Relaxed surfaces of WFeB (Pnma)

Miller indices refer to the conventional cell with roughly a = 5.8 Å, b = 3.2 Å, c = 6.8 Å. A slab's termination, or an adsorbate's site, needn't be the most stable one. Unless it was free, the lattice is the bulk crystal's, which may come from another functional.

A (210) slab (20 B, 20 Fe and 20 W atoms), relaxed in r2SCAN:
60
Lattice="6.8842 0 0 0 8.5551 0 0 0 24.4385" pbc="T T F"
B 6.007 2.328 7.44
B 4.32 6.606 7.44
W 5.616 0.089 7.743
W 4.711 4.367 7.743
Fe 3.862 1.989 7.901
Fe 6.464 6.266 7.9
Fe 0.391 3.986 7.989
Fe 3.051 8.263 7.989
B 2.471 3.525 8.326
B 0.972 7.803 8.324
W 1.112 1.557 8.384
W 2.329 5.835 8.384
B 4.368 0.434 9.554
B 5.958 4.712 9.554
W 5.722 2.395 9.75
W 4.604 6.673 9.75
Fe 3.824 4.212 10.001
Fe 6.502 8.49 10.002
Fe 3.034 1.98 10.121
Fe 0.408 6.257 10.121
W 1.173 3.822 10.466
W 2.269 8.1 10.466
B 0.93 1.508 10.649
B 2.512 5.786 10.649
B 4.352 2.755 11.647
B 5.974 7.032 11.647
W 4.62 0.45 11.842
W 5.706 4.727 11.842
Fe 6.483 2.286 12.165
Fe 3.844 6.563 12.166
Fe 0.402 0.027 12.273
Fe 3.041 4.305 12.273
W 2.264 1.863 12.597
W 1.178 6.141 12.597
B 0.91 3.836 12.792
B 2.532 8.113 12.791
B 5.954 0.805 13.789
B 4.372 5.082 13.789
W 4.616 2.768 13.972
W 5.711 7.046 13.972
Fe 3.85 0.333 14.317
Fe 6.476 4.611 14.317
Fe 0.382 2.378 14.437
Fe 3.06 6.656 14.437
W 2.28 4.195 14.688
W 1.162 8.473 14.689
B 2.516 1.879 14.884
B 0.927 6.156 14.884
W 5.772 0.756 16.055
B 5.912 3.065 16.114
W 4.555 5.033 16.055
B 4.414 7.343 16.112
Fe 3.833 2.605 16.449
Fe 6.493 6.882 16.45
Fe 3.022 0.324 16.537
Fe 0.42 4.602 16.538
W 1.268 2.224 16.696
W 2.173 6.502 16.696
B 2.565 4.262 16.999
B 0.877 8.54 16.999

A (112) slab (20 B, 20 Fe and 20 W atoms, net moment 0.5 μB), relaxed in r2SCAN:
60
Lattice="6.596 0 0 2.9999 8.8299 0 0 0 24.5347" pbc="T T F"
Fe 6.695 8.008 7.334
B 5.357 6.313 7.524
B 1.46 4.201 7.599
Fe 1.126 2.124 7.883
Fe 3.331 3.096 7.913
W 3.258 5.673 7.879
W 5.325 1.179 8.02
B 3.036 1.031 8.232
W 5.8 4.037 8.152
B 8.675 7.744 8.287
W 4.289 8.277 8.311
Fe 7.364 6.031 8.438
B 3.985 4.514 9.598
Fe 5.244 6.268 9.607
B 6.516 2.433 9.657
W 1.716 3.991 9.884
W 6.855 8.273 9.937
Fe 6.257 0.336 10.125
Fe 1.861 1.387 10.072
W 4.248 2.253 10.21
W 2.783 6.572 10.349
B 7.146 6.02 10.641
B 4.595 8.134 10.583
Fe 5.888 4.265 10.711
B 2.463 2.791 11.715
Fe 3.709 4.542 11.693
B 4.998 0.705 11.798
W 6.813 2.248 12
W 5.341 6.565 12.159
Fe 7.753 7.47 12.224
Fe 3.343 8.459 12.31
W 2.755 0.533 12.376
W 7.879 4.851 12.535
B 3.098 6.394 12.737
Fe 4.387 2.556 12.842
B 5.633 4.307 12.82
Fe 2.208 2.833 13.824
B 0.95 1.078 13.893
B 6.501 7.794 13.952
W 5.313 0.527 14.185
W 3.848 4.846 14.324
Fe 8.435 6.762 14.409
Fe 6.235 5.711 14.463
W 4.241 7.655 14.598
W 6.38 3.108 14.651
Fe 2.852 0.831 14.928
B 4.111 2.585 14.937
B 8.176 4.665 14.878
Fe 0.732 1.067 16.097
W 6.807 7.652 16.223
B 9.017 8.185 16.247
B 5.06 6.067 16.303
W 2.296 3.062 16.383
W 2.771 5.92 16.514
Fe 4.765 4.003 16.622
W 4.838 1.426 16.656
Fe 6.97 4.974 16.652
B 6.636 2.897 16.936
B 2.739 0.785 17.011
Fe 4.401 7.921 17.201

A (101) slab (12 B, 12 Fe and 12 W atoms, net moment 0.6 μB), relaxed in r2SCAN:
36
Lattice="3.1454 0 0 0 9.0003 0 0 0 27.3263" pbc="T T F"
Fe 0.786 1.715 7.358
Fe 0.786 5.498 7.746
B 2.359 6.88 7.733
W 2.359 3.426 8.424
B 2.359 0.994 8.625
W 0.786 8.2 8.558
B 0.786 4.352 9.8
W 2.359 6.092 9.847
W 0.786 1.869 10.135
Fe 2.359 8.794 10.524
B 0.786 7.403 10.941
Fe 2.359 3.665 11.11
Fe 0.786 5.339 11.821
B 2.359 1.594 11.908
Fe 0.786 0.206 12.313
W 2.359 7.145 12.752
W 0.786 2.879 13.065
B 2.359 4.684 13.105
B 0.786 8.051 14.221
W 2.359 0.855 14.262
W 0.786 5.59 14.574
Fe 2.359 3.529 15.013
B 0.786 2.14 15.418
Fe 2.359 7.396 15.505
Fe 0.786 0.069 16.216
B 2.359 5.332 16.385
Fe 0.786 3.941 16.802
W 2.359 1.865 17.191
W 0.786 6.643 17.48
B 2.359 8.383 17.527
B 0.786 2.741 18.701
W 2.359 4.535 18.768
W 0.786 0.308 18.902
B 0.786 5.855 19.593
Fe 2.359 7.237 19.581
Fe 2.359 2.02 19.968

A (001) slab (8 B, 8 Fe and 8 W atoms, net moment 2.7 μB), relaxed in r2SCAN:
24
Lattice="3.1454 0 0 0 5.7978 0 0 0 27.6974" pbc="T T F"
Fe 0.786 0.74 7.344
B 0.786 4.375 8.034
W 2.359 2.775 8.224
W 2.359 5.611 9.145
B 0.786 1.533 9.488
Fe 0.786 3.695 10.063
Fe 2.359 2.077 10.822
B 2.359 4.28 11.343
W 0.786 0.183 11.567
W 0.786 3.085 12.688
B 2.359 1.375 12.915
Fe 2.359 4.993 13.443
Fe 0.786 0.805 14.255
B 0.786 4.422 14.782
W 2.359 2.713 15.01
W 2.359 5.615 16.13
B 0.786 1.518 16.354
Fe 0.786 3.721 16.876
Fe 2.359 2.102 17.634
B 2.359 4.265 18.209
W 0.786 0.187 18.552
W 0.786 3.023 19.473
B 2.359 1.423 19.663
Fe 2.359 5.058 20.353

A (102) slab (16 B, 16 Fe and 16 W atoms, net moment 2.6 μB), relaxed in r2SCAN:
48
Lattice="3.1454 0 0 0 13.4851 0 0 0 26.7712" pbc="T T F"
B 2.359 10.214 7.651
B 2.359 13.369 7.76
W 0.786 11.774 8.048
Fe 0.786 8.935 8.097
W 0.786 1.213 8.626
Fe 2.359 3.347 8.772
Fe 0.786 5.257 8.846
W 2.359 7.237 9.418
Fe 2.359 12.955 9.779
W 2.359 10.19 9.9
B 2.359 1.662 10.32
B 2.359 4.996 10.374
B 0.786 8.53 10.428
B 0.786 11.782 10.51
W 0.786 3.293 10.909
Fe 0.786 0.511 11.213
W 0.786 6.295 11.515
Fe 2.359 8.314 11.889
Fe 0.786 10.127 11.995
W 2.359 12.156 12.294
Fe 2.359 4.505 12.603
W 2.359 1.772 12.785
B 2.359 6.62 13.307
B 0.786 0.035 13.352
B 2.359 9.936 13.42
B 0.786 3.351 13.464
W 0.786 8.199 13.986
Fe 0.786 5.466 14.169
W 0.786 11.3 14.477
Fe 2.359 13.329 14.776
Fe 0.786 1.657 14.882
W 2.359 3.676 15.256
Fe 2.359 9.46 15.559
W 2.359 6.677 15.862
B 2.359 1.44 16.343
B 2.359 11.674 16.261
B 0.786 4.975 16.398
B 0.786 8.309 16.451
W 0.786 13.266 16.871
Fe 0.786 10.5 16.992
W 0.786 2.734 17.353
Fe 2.359 4.714 17.925
Fe 0.786 6.623 17.999
W 2.359 8.758 18.145
Fe 2.359 1.036 18.675
W 2.359 11.681 18.723
B 0.786 10.087 19.012
B 0.786 13.242 19.12

A (103) slab (20 B, 20 Fe and 20 W atoms, net moment 1.7 μB), relaxed in r2SCAN:
60
Lattice="3.1454 0 0 0 18.7061 0 0 0 24.7999" pbc="T T F"
Fe 2.359 12.609 7.374
B 2.359 18.151 7.648
Fe 0.786 4.881 7.902
B 2.359 14.963 7.926
Fe 2.359 3.005 8.122
W 2.359 6.924 8.203
W 2.359 10.04 8.247
W 0.786 16.618 8.179
W 0.786 0.885 8.314
B 0.786 11.686 8.479
B 0.786 8.455 8.691
Fe 0.786 13.911 8.666
B 2.359 4.913 9.435
Fe 2.359 18.058 9.705
B 2.359 1.602 9.924
W 0.786 3.318 10.243
Fe 0.786 10.244 10.21
W 2.359 12.309 10.164
W 2.359 15.369 10.235
W 0.786 6.414 10.336
Fe 2.359 8.444 10.373
B 0.786 17.037 10.613
Fe 0.786 0.609 10.965
B 0.786 13.791 11.001
Fe 2.359 4.792 11.706
B 2.359 10.284 11.66
B 2.359 7.007 12.069
W 2.359 2.112 12.327
Fe 0.786 15.645 12.325
W 2.359 17.684 12.319
W 0.786 8.67 12.473
W 0.786 11.804 12.481
Fe 2.359 13.842 12.475
B 0.786 3.775 12.731
B 0.786 0.498 13.14
Fe 0.786 5.989 13.094
Fe 2.359 10.172 13.835
B 2.359 15.697 13.799
B 2.359 12.451 14.187
Fe 0.786 2.338 14.427
W 2.359 4.368 14.464
Fe 2.359 0.538 14.59
W 2.359 7.464 14.557
W 0.786 14.119 14.565
W 0.786 17.178 14.636
B 0.786 9.18 14.876
Fe 0.786 11.43 15.095
B 0.786 5.869 15.365
B 2.359 2.326 16.109
Fe 2.359 15.577 16.134
B 2.359 17.801 16.321
W 2.359 9.897 16.486
W 0.786 0.741 16.553
W 0.786 3.858 16.597
W 2.359 12.87 16.621
Fe 0.786 7.777 16.678
Fe 2.359 5.901 16.898
B 0.786 14.525 16.874
B 0.786 11.337 17.152
Fe 0.786 16.879 17.426

A (013) slab (24 B, 24 Fe and 24 W atoms), relaxed in r2SCAN:
72
Lattice="5.7978 0 0 0 11.6806 0 0 0 24.9042" pbc="T T F"
W 0.242 0.597 7.625
B 1.369 2.601 7.626
W 2.656 6.437 7.625
B 1.53 8.442 7.626
Fe 0.788 4.659 7.663
Fe 2.11 10.5 7.663
Fe 4.967 2.923 7.89
Fe 3.729 8.763 7.89
B 4.451 5.067 8.052
B 4.246 10.907 8.052
W 3.05 1.194 8.313
W 5.647 7.034 8.313
W 2.753 3.863 9.11
W 0.146 9.704 9.11
B 1.392 0.085 9.435
B 1.507 5.925 9.435
Fe 0.778 2.164 9.595
Fe 2.12 8.004 9.595
Fe 4.987 0.381 9.844
Fe 3.709 6.221 9.844
B 4.408 2.443 9.945
B 4.289 8.283 9.945
W 5.603 4.515 10.093
W 3.093 10.356 10.093
W 2.712 1.325 11.079
W 0.187 7.166 11.079
B 1.527 3.383 11.225
B 1.372 9.223 11.225
Fe 2.089 5.429 11.388
Fe 0.81 11.269 11.388
Fe 3.7 3.692 11.642
Fe 4.997 9.532 11.642
B 4.284 5.749 11.822
B 4.413 11.589 11.822
W 5.614 1.976 11.983
W 3.083 7.816 11.983
W 0.184 4.622 12.922
W 2.715 10.463 12.922
B 1.514 0.85 13.083
B 1.385 6.69 13.083
Fe 2.098 2.907 13.262
Fe 0.801 8.747 13.262
Fe 3.709 1.17 13.517
Fe 4.988 7.01 13.517
B 4.271 3.215 13.68
B 4.426 9.056 13.68
W 3.086 5.273 13.825
W 5.611 11.114 13.825
W 0.195 2.083 14.812
W 2.704 7.923 14.812
B 1.39 4.155 14.959
B 1.509 9.996 14.959
Fe 2.088 0.377 15.061
Fe 0.811 6.218 15.061
Fe 5.019 4.434 15.309
Fe 3.677 10.275 15.309
B 4.291 0.673 15.469
B 4.406 6.513 15.469
W 3.045 2.735 15.794
W 5.652 8.575 15.794
W 2.748 5.404 16.591
W 0.151 11.245 16.591
B 1.347 1.531 16.853
B 1.552 7.372 16.853
Fe 0.83 3.675 17.015
Fe 2.069 9.516 17.014
Fe 5.01 1.939 17.241
Fe 3.687 7.779 17.241
W 3.141 0.161 17.279
B 4.428 3.997 17.278
W 5.555 6.002 17.279
B 4.268 9.837 17.278
